Relaxed structures from a DFT study of SiH4 adsorbed on Si-terminated CoSi2(111) precovered with 3.6 CO per nm²

They can include metastable forms and reference structures, such as a clean host or a free molecule. Learned potentials proposed many of the starting structures, and made any amorphous part.

A slab (C4Co36H4O4Si73), relaxed in rev-vdW-DF2 with the first 54 atoms held:
121
Lattice="11.3475 0 0 -5.6737 9.8272 0 0 0 30" pbc="T T F"
Si 0 2.184 6
Si 3.783 2.184 6
Si 7.565 2.184 6
Si -1.891 5.46 6
Si 1.891 5.46 6
Si 5.674 5.46 6
Si -3.782 8.735 6
Si 0 8.735 6
Si 3.783 8.735 6
Co 1.891 1.092 6.772
Co 5.674 1.092 6.772
Co 9.456 1.092 6.772
Co 0 4.368 6.772
Co 3.783 4.368 6.772
Co 7.565 4.368 6.772
Co -1.891 7.643 6.772
Co 1.891 7.643 6.772
Co 5.674 7.643 6.772
Si 0 0 7.544
Si 3.783 0 7.544
Si 7.565 0 7.544
Si -1.891 3.276 7.544
Si 1.891 3.276 7.544
Si 5.674 3.276 7.544
Si -3.783 6.552 7.544
Si 0 6.552 7.544
Si 3.783 6.552 7.544
Si 1.891 1.092 9.088
Si 5.674 1.092 9.088
Si 9.456 1.092 9.088
Si 0 4.368 9.088
Si 3.783 4.368 9.088
Si 7.565 4.368 9.088
Si -1.891 7.643 9.088
Si 1.891 7.643 9.088
Si 5.674 7.643 9.088
Co 0 0 9.861
Co 3.783 0 9.861
Co 7.565 0 9.861
Co -1.891 3.276 9.861
Co 1.891 3.276 9.861
Co 5.674 3.276 9.861
Co -3.783 6.552 9.861
Co 0 6.552 9.861
Co 3.783 6.552 9.861
Si 0 2.184 10.633
Si 3.783 2.184 10.633
Si 7.565 2.184 10.633
Si -1.891 5.46 10.633
Si 1.891 5.46 10.633
Si 5.674 5.46 10.633
Si -3.782 8.735 10.633
Si 0 8.735 10.633
Si 3.783 8.735 10.633
Si 7.559 0.028 12.162
Si -1.885 3.268 12.162
Si 1.865 3.291 12.177
Si 5.663 3.262 12.177
Si -0.024 6.547 12.168
Si -3.794 6.575 12.167
Si 3.792 6.565 12.176
Si -1.886 9.824 12.166
Si 5.643 9.823 12.162
Co 3.754 2.177 12.949
Co -1.92 5.454 12.946
Co 1.883 5.487 12.947
Co 5.686 5.453 12.949
Co 0.011 8.731 12.946
Co -3.794 8.762 12.947
Co -0.011 2.162 12.995
Co 7.576 2.201 12.999
Co 3.751 8.752 12.998
Si 1.88 1.095 13.722
Si 5.66 1.097 13.691
Si -0.012 4.377 13.685
Si 3.773 4.374 13.685
Si 7.556 4.376 13.722
Si 5.665 7.647 13.692
Si -1.903 7.65 13.681
Si 1.875 7.651 13.723
Si 9.444 1.098 13.751
Si 3.716 2.169 15.231
Si 5.702 5.442 15.232
Si -1.955 5.474 15.22
Si 1.874 5.524 15.229
Si -0.003 8.706 15.217
Si -3.777 8.783 15.22
Si 0.004 2.163 15.278
Si 7.558 2.232 15.282
Si 3.726 8.737 15.279
Co 5.646 1.102 16.002
Co -0.018 4.383 15.99
Co 3.764 4.379 15.997
Co 5.657 7.649 16.004
Co -1.911 7.655 16.007
Co 1.867 1.109 16.363
Co 9.434 1.099 16.38
Co 7.546 4.374 16.366
Co 1.875 7.653 16.362
Si 7.443 0.054 16.632
Si 5.555 3.238 16.646
Si -1.817 3.347 16.641
Si 1.879 3.4 16.637
Si -0.107 6.514 16.649
Si 3.856 6.497 16.648
Si 5.666 9.73 16.638
Si -3.797 6.662 16.655
Si -1.827 9.784 16.655
C 9.421 1.048 18.126
C 1.897 1.162 18.107
C 7.503 4.372 18.11
C 1.936 7.645 18.105
O 9.411 1.005 19.288
O 1.905 1.189 19.269
O 7.487 4.365 19.273
O 1.978 7.658 19.267
H -0.529 5.911 19.533
H 1.435 4.482 19.561
H -0.78 3.516 19.812
Si 0.076 4.689 20.145
H 0.173 4.857 21.622

A slab (C4Co36H4O4Si73), relaxed in rev-vdW-DF2 with the first 54 atoms held:
121
Lattice="11.3475 0 0 -5.6737 9.8272 0 0 0 30" pbc="T T F"
Si 0 2.184 6
Si 3.783 2.184 6
Si 7.565 2.184 6
Si -1.891 5.46 6
Si 1.891 5.46 6
Si 5.674 5.46 6
Si -3.782 8.735 6
Si 0 8.735 6
Si 3.783 8.735 6
Co 1.891 1.092 6.772
Co 5.674 1.092 6.772
Co 9.456 1.092 6.772
Co 0 4.368 6.772
Co 3.783 4.368 6.772
Co 7.565 4.368 6.772
Co -1.891 7.643 6.772
Co 1.891 7.643 6.772
Co 5.674 7.643 6.772
Si 0 0 7.544
Si 3.783 0 7.544
Si 7.565 0 7.544
Si -1.891 3.276 7.544
Si 1.891 3.276 7.544
Si 5.674 3.276 7.544
Si -3.783 6.552 7.544
Si 0 6.552 7.544
Si 3.783 6.552 7.544
Si 1.891 1.092 9.088
Si 5.674 1.092 9.088
Si 9.456 1.092 9.088
Si 0 4.368 9.088
Si 3.783 4.368 9.088
Si 7.565 4.368 9.088
Si -1.891 7.643 9.088
Si 1.891 7.643 9.088
Si 5.674 7.643 9.088
Co 0 0 9.861
Co 3.783 0 9.861
Co 7.565 0 9.861
Co -1.891 3.276 9.861
Co 1.891 3.276 9.861
Co 5.674 3.276 9.861
Co -3.783 6.552 9.861
Co 0 6.552 9.861
Co 3.783 6.552 9.861
Si 0 2.184 10.633
Si 3.783 2.184 10.633
Si 7.565 2.184 10.633
Si -1.891 5.46 10.633
Si 1.891 5.46 10.633
Si 5.674 5.46 10.633
Si -3.782 8.735 10.633
Si 0 8.735 10.633
Si 3.783 8.735 10.633
Si 7.57 0.018 12.177
Si -1.889 3.273 12.167
Si 1.882 3.299 12.167
Si 5.646 3.292 12.177
Si -3.798 6.582 12.162
Si -0.027 6.551 12.167
Si 3.792 6.551 12.161
Si -1.901 9.815 12.177
Si 5.644 9.819 12.162
Co 0.007 2.176 12.944
Co 3.752 2.18 12.949
Co 7.554 2.213 12.95
Co -1.924 5.458 12.944
Co 1.882 5.488 12.945
Co 0.009 8.731 12.948
Co 5.684 5.48 12.998
Co 3.771 8.718 13
Co -3.816 8.755 12.999
Si 1.875 1.103 13.723
Si 5.66 1.099 13.686
Si 9.443 1.102 13.691
Si -0.014 4.375 13.674
Si 3.767 4.375 13.691
Si 7.554 4.377 13.722
Si 1.877 7.649 13.721
Si -1.902 7.651 13.69
Si 5.659 7.652 13.753
Si 0.021 2.2 15.216
Si 3.716 2.17 15.231
Si 7.54 2.251 15.232
Si -1.935 5.435 15.216
Si 1.844 5.51 15.217
Si 0.023 8.724 15.23
Si 5.69 5.467 15.282
Si 3.734 8.719 15.283
Si -3.819 8.787 15.282
Co 5.651 1.105 15.999
Co 9.43 1.111 16.003
Co -0.025 4.381 15.992
Co 3.757 4.377 16.002
Co -1.91 7.658 16.002
Co 1.87 1.106 16.363
Co 7.538 4.383 16.364
Co 1.868 7.66 16.366
Co 5.649 7.659 16.383
Si 7.535 0.125 16.646
Si 11.236 0.079 16.639
Si -1.824 3.244 16.647
Si 5.559 3.227 16.646
Si 1.863 3.393 16.646
Si -0.109 6.509 16.645
Si 3.747 6.455 16.642
Si -3.705 6.611 16.641
Si -1.813 9.792 16.649
C 1.919 1.105 18.107
C 7.508 4.339 18.108
C 1.838 7.708 18.109
C 5.647 7.66 18.131
O 1.939 1.101 19.269
O 7.489 4.325 19.27
O 1.828 7.732 19.272
O 5.645 7.661 19.293
H -0.791 3.204 19.627
H 1.365 4.325 19.634
H -0.684 5.631 19.618
Si -0.039 4.389 20.139
H -0.047 4.395 21.628

A slab (C4Co36H4O4Si73), relaxed in rev-vdW-DF2 with the first 54 atoms held:
121
Lattice="11.3475 0 0 -5.6737 9.8272 0 0 0 30" pbc="T T F"
Si 0 2.184 6
Si 3.783 2.184 6
Si 7.565 2.184 6
Si -1.891 5.46 6
Si 1.891 5.46 6
Si 5.674 5.46 6
Si -3.782 8.735 6
Si 0 8.735 6
Si 3.783 8.735 6
Co 1.891 1.092 6.772
Co 5.674 1.092 6.772
Co 9.456 1.092 6.772
Co 0 4.368 6.772
Co 3.783 4.368 6.772
Co 7.565 4.368 6.772
Co -1.891 7.643 6.772
Co 1.891 7.643 6.772
Co 5.674 7.643 6.772
Si 0 0 7.544
Si 3.783 0 7.544
Si 7.565 0 7.544
Si -1.891 3.276 7.544
Si 1.891 3.276 7.544
Si 5.674 3.276 7.544
Si -3.783 6.552 7.544
Si 0 6.552 7.544
Si 3.783 6.552 7.544
Si 1.891 1.092 9.088
Si 5.674 1.092 9.088
Si 9.456 1.092 9.088
Si 0 4.368 9.088
Si 3.783 4.368 9.088
Si 7.565 4.368 9.088
Si -1.891 7.643 9.088
Si 1.891 7.643 9.088
Si 5.674 7.643 9.088
Co 0 0 9.861
Co 3.783 0 9.861
Co 7.565 0 9.861
Co -1.891 3.276 9.861
Co 1.891 3.276 9.861
Co 5.674 3.276 9.861
Co -3.783 6.552 9.861
Co 0 6.552 9.861
Co 3.783 6.552 9.861
Si 0 2.184 10.633
Si 3.783 2.184 10.633
Si 7.565 2.184 10.633
Si -1.891 5.46 10.633
Si 1.891 5.46 10.633
Si 5.674 5.46 10.633
Si -3.782 8.735 10.633
Si 0 8.735 10.633
Si 3.783 8.735 10.633
Si 0.001 0 12.161
Si 3.758 0 12.162
Si 1.882 3.264 12.183
Si 5.681 3.288 12.178
Si 9.426 3.287 12.178
Si -0.011 6.577 12.167
Si 3.773 6.579 12.167
Si 7.551 6.558 12.15
Si 1.88 9.817 12.172
Co -0.031 2.177 12.949
Co -1.907 5.489 12.945
Co 1.883 5.47 12.906
Co 3.793 2.178 12.951
Co 7.554 2.164 13.001
Co 5.663 5.489 12.95
Co -3.794 8.719 12.992
Co -0.032 8.754 12.997
Co 3.792 8.755 12.997
Si 1.879 1.101 13.685
Si 5.658 1.099 13.748
Si 9.446 1.099 13.747
Si -0.013 4.378 13.669
Si 3.77 4.376 13.678
Si 7.55 4.379 13.696
Si 1.879 7.648 13.691
Si 5.663 7.65 13.723
Si -1.908 7.65 13.723
Si -0.044 2.217 15.23
Si 3.782 2.217 15.232
Si 1.87 5.449 15.168
Si -1.891 5.518 15.219
Si 5.624 5.517 15.223
Si 7.542 2.186 15.293
Si -3.806 8.7 15.268
Si -0.064 8.735 15.28
Si 3.8 8.736 15.281
Co 1.868 1.109 15.993
Co -0.026 4.386 15.987
Co 3.761 4.382 16.005
Co 7.541 4.387 16.007
Co 1.867 7.654 16.003
Co 5.654 1.107 16.367
Co 9.429 1.11 16.37
Co -1.915 7.664 16.376
Co 5.647 7.666 16.376
Si 0.065 0.078 16.635
Si 3.672 0.075 16.632
Si 1.865 3.306 16.638
Si -1.905 3.405 16.645
Si 1.869 9.736 16.625
Si 5.646 3.404 16.655
Si 0.076 6.496 16.664
Si 3.658 6.497 16.672
Si 7.54 6.463 16.654
C 5.673 1.149 18.113
C 9.397 1.15 18.116
C -1.864 7.671 18.12
C 5.593 7.67 18.12
O 5.686 1.164 19.275
O 9.377 1.163 19.279
O -1.845 7.685 19.283
O 5.568 7.681 19.282
H 0.686 3.176 19.636
H -1.44 4.353 19.609
H 0.642 5.606 19.66
Si -0.046 4.372 20.145
H -0.074 4.356 21.634

A slab (C4Co36H4O4Si73), relaxed in rev-vdW-DF2 with the first 54 atoms held:
121
Lattice="11.3475 0 0 -5.6737 9.8272 0 0 0 30" pbc="T T F"
Si 0 2.184 6
Si 3.783 2.184 6
Si 7.565 2.184 6
Si -1.891 5.46 6
Si 1.891 5.46 6
Si 5.674 5.46 6
Si -3.782 8.735 6
Si 0 8.735 6
Si 3.783 8.735 6
Co 1.891 1.092 6.772
Co 5.674 1.092 6.772
Co 9.456 1.092 6.772
Co 0 4.368 6.772
Co 3.783 4.368 6.772
Co 7.565 4.368 6.772
Co -1.891 7.643 6.772
Co 1.891 7.643 6.772
Co 5.674 7.643 6.772
Si 0 0 7.544
Si 3.783 0 7.544
Si 7.565 0 7.544
Si -1.891 3.276 7.544
Si 1.891 3.276 7.544
Si 5.674 3.276 7.544
Si -3.783 6.552 7.544
Si 0 6.552 7.544
Si 3.783 6.552 7.544
Si 1.891 1.092 9.088
Si 5.674 1.092 9.088
Si 9.456 1.092 9.088
Si 0 4.368 9.088
Si 3.783 4.368 9.088
Si 7.565 4.368 9.088
Si -1.891 7.643 9.088
Si 1.891 7.643 9.088
Si 5.674 7.643 9.088
Co 0 0 9.861
Co 3.783 0 9.861
Co 7.565 0 9.861
Co -1.891 3.276 9.861
Co 1.891 3.276 9.861
Co 5.674 3.276 9.861
Co -3.783 6.552 9.861
Co 0 6.552 9.861
Co 3.783 6.552 9.861
Si 0 2.184 10.633
Si 3.783 2.184 10.633
Si 7.565 2.184 10.633
Si -1.891 5.46 10.633
Si 1.891 5.46 10.633
Si 5.674 5.46 10.633
Si -3.782 8.735 10.633
Si 0 8.735 10.633
Si 3.783 8.735 10.633
Si -0.008 0.028 12.162
Si 1.897 3.27 12.161
Si 5.645 3.293 12.177
Si 9.443 3.263 12.177
Si 3.756 6.547 12.167
Si -3.777 6.566 12.177
Si -0.013 6.575 12.167
Si -1.925 9.825 12.162
Si 1.895 9.825 12.167
Co 7.533 2.179 12.948
Co -1.883 5.454 12.947
Co 1.861 5.455 12.948
Co 5.661 5.488 12.949
Co 3.791 8.731 12.945
Co -0.014 8.763 12.945
Co 0.011 2.202 12.997
Co 3.771 2.166 12.997
Co -3.816 8.754 12.999
Si 5.66 1.096 13.721
Si 9.441 1.097 13.685
Si -0.012 4.377 13.721
Si 3.767 4.378 13.693
Si 7.551 4.376 13.685
Si -1.903 7.648 13.69
Si 1.877 7.651 13.681
Si 5.655 7.652 13.724
Si 1.878 1.1 13.751
Si 7.492 2.172 15.23
Si -1.869 5.446 15.229
Si 1.822 5.477 15.221
Si 5.651 5.526 15.232
Si 3.778 8.708 15.219
Si 0.002 8.783 15.217
Si -0.008 2.231 15.279
Si 3.785 2.169 15.279
Si -3.846 8.74 15.281
Co 9.426 1.103 15.991
Co 3.761 4.386 16.005
Co 7.541 4.381 15.996
Co -1.912 7.65 16.001
Co 1.866 7.658 16.007
Co 1.869 1.106 16.38
Co 5.646 1.109 16.364
Co -0.028 4.375 16.364
Co 5.652 7.657 16.363
Si 11.225 0.06 16.64
Si 9.331 3.237 16.637
Si 1.955 3.354 16.639
Si 5.66 3.401 16.645
Si -3.714 6.501 16.648
Si -1.903 9.728 16.633
Si 3.668 6.518 16.655
Si -0.019 6.663 16.655
Si 1.951 9.789 16.65
C 1.917 1.113 18.127
C 5.622 1.167 18.107
C -0.094 4.362 18.108
C 5.674 7.608 18.107
O 1.955 1.12 19.288
O 5.589 1.197 19.268
O -0.124 4.347 19.27
O 5.686 7.587 19.269
H 2.674 9.693 19.524
H 8.613 2.28 19.576
H 10.551 0.835 19.811
Si 9.108 0.992 20.147
H 8.915 0.978 21.623

A slab (C4Co36H4O4Si73), relaxed in rev-vdW-DF2 with the first 54 atoms held:
121
Lattice="11.3475 0 0 -5.6737 9.8272 0 0 0 30" pbc="T T F"
Si 0 2.184 6
Si 3.783 2.184 6
Si 7.565 2.184 6
Si -1.891 5.46 6
Si 1.891 5.46 6
Si 5.674 5.46 6
Si -3.782 8.735 6
Si 0 8.735 6
Si 3.783 8.735 6
Co 1.891 1.092 6.772
Co 5.674 1.092 6.772
Co 9.456 1.092 6.772
Co 0 4.368 6.772
Co 3.783 4.368 6.772
Co 7.565 4.368 6.772
Co -1.891 7.643 6.772
Co 1.891 7.643 6.772
Co 5.674 7.643 6.772
Si 0 0 7.544
Si 3.783 0 7.544
Si 7.565 0 7.544
Si -1.891 3.276 7.544
Si 1.891 3.276 7.544
Si 5.674 3.276 7.544
Si -3.783 6.552 7.544
Si 0 6.552 7.544
Si 3.783 6.552 7.544
Si 1.891 1.092 9.088
Si 5.674 1.092 9.088
Si 9.456 1.092 9.088
Si 0 4.368 9.088
Si 3.783 4.368 9.088
Si 7.565 4.368 9.088
Si -1.891 7.643 9.088
Si 1.891 7.643 9.088
Si 5.674 7.643 9.088
Co 0 0 9.861
Co 3.783 0 9.861
Co 7.565 0 9.861
Co -1.891 3.276 9.861
Co 1.891 3.276 9.861
Co 5.674 3.276 9.861
Co -3.783 6.552 9.861
Co 0 6.552 9.861
Co 3.783 6.552 9.861
Si 0 2.184 10.633
Si 3.783 2.184 10.633
Si 7.565 2.184 10.633
Si -1.891 5.46 10.633
Si 1.891 5.46 10.633
Si 5.674 5.46 10.633
Si -3.782 8.735 10.633
Si 0 8.735 10.633
Si 3.783 8.735 10.633
Si -0.008 0.029 12.162
Si 1.896 3.269 12.162
Si 5.646 3.292 12.177
Si 9.443 3.263 12.177
Si 3.757 6.548 12.168
Si -3.775 6.566 12.176
Si -0.013 6.576 12.167
Si -1.924 9.824 12.162
Si 1.895 9.825 12.166
Co 7.534 2.178 12.949
Co -1.882 5.454 12.949
Co 1.861 5.456 12.946
Co 5.664 5.488 12.947
Co 3.791 8.733 12.946
Co -0.014 8.763 12.947
Co 0.009 2.202 12.999
Co 3.77 2.164 12.995
Co -3.816 8.753 12.998
Si 5.66 1.097 13.722
Si 9.441 1.098 13.691
Si -0.011 4.378 13.722
Si 3.768 4.378 13.685
Si 7.553 4.375 13.685
Si -1.902 7.649 13.692
Si 1.877 7.651 13.681
Si 5.655 7.652 13.723
Si 1.877 1.099 13.751
Si 7.495 2.171 15.231
Si -1.867 5.445 15.231
Si 1.824 5.476 15.22
Si 5.653 5.525 15.229
Si 3.775 8.708 15.217
Si 0.002 8.786 15.22
Si -0.011 2.235 15.281
Si 3.782 2.165 15.278
Si -3.842 8.739 15.279
Co 9.425 1.104 16.002
Co 3.761 4.385 15.99
Co 7.543 4.381 15.996
Co -1.912 7.651 16.004
Co 1.867 7.658 16.007
Co 1.864 1.102 16.379
Co 5.645 1.111 16.363
Co -0.024 4.377 16.366
Co 5.654 7.655 16.362
Si 11.221 0.056 16.631
Si 9.333 3.24 16.645
Si 1.961 3.35 16.642
Si 5.658 3.402 16.637
Si -3.713 6.499 16.648
Si 3.672 6.516 16.649
Si -1.904 9.732 16.639
Si -0.018 6.665 16.655
Si 1.95 9.787 16.656
C 1.839 1.058 18.126
C 5.662 1.171 18.107
C -0.078 4.384 18.11
C 5.711 7.649 18.105
O 1.82 1.02 19.288
O 5.661 1.202 19.269
O -0.103 4.385 19.272
O 5.749 7.664 19.267
H 3.24 5.924 19.529
H 5.203 4.493 19.566
H 2.986 3.529 19.807
Si 3.842 4.701 20.144
H 3.933 4.87 21.621

A slab (C4Co36O4Si72), relaxed in rev-vdW-DF2 with the first 54 atoms held:
116
Lattice="11.3475 0 0 -5.6737 9.8272 0 0 0 30" pbc="T T F"
Si 0 2.184 6
Si 3.783 2.184 6
Si 7.565 2.184 6
Si -1.891 5.46 6
Si 1.891 5.46 6
Si 5.674 5.46 6
Si -3.782 8.735 6
Si 0 8.735 6
Si 3.783 8.735 6
Co 1.891 1.092 6.772
Co 5.674 1.092 6.772
Co 9.456 1.092 6.772
Co 0 4.368 6.772
Co 3.783 4.368 6.772
Co 7.565 4.368 6.772
Co -1.891 7.643 6.772
Co 1.891 7.643 6.772
Co 5.674 7.643 6.772
Si 0 0 7.544
Si 3.783 0 7.544
Si 7.565 0 7.544
Si -1.891 3.276 7.544
Si 1.891 3.276 7.544
Si 5.674 3.276 7.544
Si -3.783 6.552 7.544
Si 0 6.552 7.544
Si 3.783 6.552 7.544
Si 1.891 1.092 9.088
Si 5.674 1.092 9.088
Si 9.456 1.092 9.088
Si 0 4.368 9.088
Si 3.783 4.368 9.088
Si 7.565 4.368 9.088
Si -1.891 7.643 9.088
Si 1.891 7.643 9.088
Si 5.674 7.643 9.088
Co 0 0 9.861
Co 3.783 0 9.861
Co 7.565 0 9.861
Co -1.891 3.276 9.861
Co 1.891 3.276 9.861
Co 5.674 3.276 9.861
Co -3.783 6.552 9.861
Co 0 6.552 9.861
Co 3.783 6.552 9.861
Si 0 2.184 10.633
Si 3.783 2.184 10.633
Si 7.565 2.184 10.633
Si -1.891 5.46 10.633
Si 1.891 5.46 10.633
Si 5.674 5.46 10.633
Si -3.782 8.735 10.633
Si 0 8.735 10.633
Si 3.783 8.735 10.633
Si 7.569 0.018 12.177
Si -1.888 3.273 12.167
Si 1.881 3.3 12.167
Si 5.646 3.292 12.177
Si -3.797 6.581 12.162
Si -0.027 6.551 12.167
Si 3.79 6.551 12.161
Si -1.901 9.815 12.176
Si 5.645 9.82 12.162
Co 0.007 2.178 12.945
Co 3.752 2.18 12.948
Co 7.554 2.213 12.949
Co -1.922 5.457 12.945
Co 1.88 5.488 12.947
Co 0.008 8.731 12.947
Co 5.683 5.48 12.996
Co 3.771 8.718 12.998
Co -3.816 8.755 12.997
Si 1.875 1.103 13.723
Si 5.66 1.099 13.685
Si 9.444 1.102 13.691
Si -0.014 4.375 13.681
Si 3.766 4.375 13.691
Si 7.554 4.377 13.722
Si 1.877 7.649 13.721
Si -1.902 7.65 13.69
Si 5.659 7.652 13.751
Si 0.021 2.203 15.218
Si 3.715 2.171 15.229
Si 7.541 2.251 15.23
Si -1.933 5.433 15.218
Si 1.842 5.509 15.219
Si 0.023 8.723 15.229
Si 5.688 5.467 15.279
Si 3.735 8.72 15.279
Si -3.818 8.785 15.279
Co 5.65 1.105 15.997
Co 9.431 1.112 16.002
Co -0.025 4.381 16.008
Co 3.756 4.377 16.002
Co -1.91 7.657 16.001
Co 1.871 1.103 16.355
Co 7.536 4.383 16.357
Co 1.87 7.662 16.358
Co 5.649 7.659 16.377
Si 7.535 0.126 16.642
Si 11.238 0.079 16.635
Si 5.558 3.226 16.643
Si 3.748 6.456 16.637
Si -3.707 6.611 16.637
Si -1.813 9.792 16.645
Si -1.827 3.243 16.653
Si 1.864 3.391 16.652
Si -0.108 6.512 16.652
C 1.922 1.102 18.099
C 7.505 4.338 18.101
C 1.84 7.711 18.102
C 5.647 7.661 18.125
O 1.943 1.097 19.261
O 7.487 4.322 19.263
O 1.831 7.735 19.264
O 5.645 7.663 19.287
